Relaxed surfaces of CuGaS2 (I-42d)

Miller indices refer to the conventional cell with roughly a = 5.3 Å, c = 10.5 Å. A slab's termination, or an adsorbate's site, needn't be the most stable one. Unless it was free, the lattice is the bulk crystal's, which may come from another functional.

A (110) slab (6 Cu, 6 Ga and 12 S atoms), relaxed in r2SCAN+D3(BJ):
24
Lattice="6.4316 0 0 -2.0818 6.0854 0 0 0 23.4939" pbc="T T F"
S 3.292 2.302 6.712
S -1.023 5.35 7.062
Ga 2.976 0.335 7.556
Cu 5.112 3.172 7.576
Cu 2.36 2.858 8.713
S 2.216 5.21 8.923
Ga 4.339 6.04 8.938
S 0.124 2.244 8.99
S 3.308 2.256 10.759
S -1.007 5.302 10.833
Cu 1.152 6.046 10.776
Ga -0.965 3.016 10.854
Ga 2.251 3.016 12.64
S 0.092 2.256 12.735
S 2.209 5.302 12.661
Cu -2.064 6.046 12.718
S 3.339 2.244 14.504
S -1 5.21 14.571
Ga 1.123 6.04 14.556
Cu -0.856 2.858 14.781
Ga 6.192 0.335 15.938
Cu 1.896 3.172 15.918
S 2.193 5.35 16.432
S 0.076 2.302 16.782

A (101) slab (6 Cu, 6 Ga and 12 S atoms), relaxed in r2SCAN+D3(BJ) with the first 8 atoms held:
24
Lattice="5.2893 0 0 -2.6446 5.8627 0 0 0 27.7139" pbc="T T F"
Cu 2.645 3.477 11.791
S 1.325 1.713 12.381
Cu 0 5.812 12.971
S -1.322 4.049 13.558
Ga 0 2.284 14.151
S 3.964 0.52 14.741
Ga 2.645 4.619 15.331
S 1.322 2.854 15.923
S 1.002 4.003 7.371
Cu 2.577 5.319 7.866
Cu 2.356 2.712 8.572
S 1.405 0.632 8.858
Ga 0.096 4.646 9.327
S -1.292 2.927 10.03
Ga -0.007 1.125 10.619
S 1.314 5.233 11.201
Cu 2.637 1.077 16.529
S -1.335 5.173 17.112
Cu 0.066 3.469 17.746
S 4.043 1.655 18.227
Ga 2.652 5.678 18.95
Ga 2.281 2.059 19.524
S 1.266 4.02 19.611
S 1.32 0.457 20.64

A (102) slab (12 Cu, 12 Ga and 24 S atoms), relaxed in r2SCAN+D3(BJ):
48
Lattice="5.2893 0 0 0 14.88 0 0 0 23.4432" pbc="T T F"
S 1.285 11.153 6.725
S 1.258 7.432 6.889
S 1.385 14.851 6.862
S 1.321 3.671 7.058
Cu 2.277 9.326 7.491
Ga 2.276 12.878 7.534
Cu 2.314 5.615 7.558
Ga 2.337 1.804 7.677
Ga 0.126 7.477 8.776
Cu 0.263 11.126 8.759
Cu 0.144 14.815 8.814
Ga 0.035 3.818 8.947
S 4.041 9.341 8.89
S 4.037 12.976 8.94
S 4.119 1.814 8.991
S 4.011 5.627 8.97
Ga 2.717 9.244 10.743
S 1.42 14.822 10.738
Cu 2.707 1.845 10.792
S 1.371 3.691 10.805
Cu 2.662 5.587 10.812
S 1.334 7.44 10.774
S 1.381 11.139 10.773
Ga 2.753 12.952 10.847
Ga 0.108 0.007 12.596
Cu 0.018 7.373 12.631
S 4.015 9.269 12.638
S 4.026 1.821 12.67
Ga 0.073 3.715 12.7
S 3.979 5.52 12.669
Cu 0.062 11.115 12.651
S 4.065 13.017 12.705
S 1.366 7.333 14.473
Ga 2.68 9.142 14.496
S 1.474 11.145 14.452
S 1.392 14.864 14.503
S 1.396 3.619 14.553
Cu 2.788 13.025 14.629
Cu 2.908 1.834 14.684
Ga 2.771 5.482 14.667
Ga 4.981 11.156 15.766
Ga 4.92 0.082 15.91
Cu 4.959 7.345 15.885
Cu 4.921 3.634 15.952
S 3.966 9.289 16.385
S 3.903 5.528 16.554
S 4.03 12.989 16.581
S 3.93 1.806 16.718

A (001) slab (6 Cu, 6 Ga and 12 S atoms), relaxed in r2SCAN+D3(BJ):
24
Lattice="5.2893 0 0 0 5.2893 0 0 0 29.8371" pbc="T T F"
S 1.179 3.649 6.798
Ga 2.247 2.968 8.488
Cu 0.428 4.88 8.454
S 3.951 3.967 9.638
S 1.304 1.256 9.687
Ga 2.69 0.01 11.006
Cu 5.285 2.648 10.956
S 3.989 1.342 12.313
S 1.334 3.959 12.289
Cu 2.651 2.654 13.613
Ga 0.023 5.286 13.608
S 1.343 1.322 14.919
S 3.981 3.967 14.919
Ga 0.023 2.648 16.23
Cu 2.651 5.28 16.224
S 3.989 1.303 17.524
S 1.334 3.975 17.548
Ga 2.69 2.635 18.831
Cu 5.285 5.286 18.882
S 1.304 1.389 20.15
S 3.951 3.967 20.199
Ga 2.247 4.965 21.349
Cu 0.428 3.054 21.383
S 1.179 4.285 23.039

A (110) slab (10 Cu, 10 Ga and 20 S atoms), relaxed in r2SCAN+D3(BJ) with the first 16 atoms held:
40
Lattice="6.4316 0 0 -2.0818 6.0854 0 0 0 30.9741" pbc="T T F"
Cu 0 0 12.682
S 0.022 2.28 12.684
Ga 2.175 3.043 12.682
S 2.199 5.326 12.68
Ga 3.216 0 14.552
S 3.24 2.284 14.554
Cu -1.041 3.043 14.552
S -1.019 5.323 14.55
Ga 0 0 16.422
S 0.024 2.284 16.42
Cu 2.175 3.043 16.422
S 2.197 5.323 16.424
Cu 3.216 0 18.292
S 3.238 2.28 18.29
Ga -1.041 3.043 18.292
S -1.017 5.326 18.294
S 3.23 2.337 6.725
S -1.063 5.383 7.047
Ga 2.934 0.363 7.561
Cu 5.059 3.21 7.561
Cu 2.313 2.887 8.737
S 2.176 5.242 8.933
Ga 4.298 6.073 8.923
S 0.071 2.275 8.967
S 3.247 2.287 10.791
Ga -1.028 3.054 10.817
S -1.037 5.335 10.811
Cu 1.126 6.076 10.798
S 0.031 2.287 20.183
Ga 2.188 3.054 20.157
S 2.179 5.335 20.163
Cu 4.342 6.076 20.176
S 3.287 2.275 22.007
S -1.04 5.242 22.041
Ga 1.083 6.073 22.051
Cu -0.903 2.887 22.237
Ga 6.15 0.363 23.413
Cu 1.843 3.21 23.413
S 2.153 5.383 23.927
S 0.014 2.337 24.249
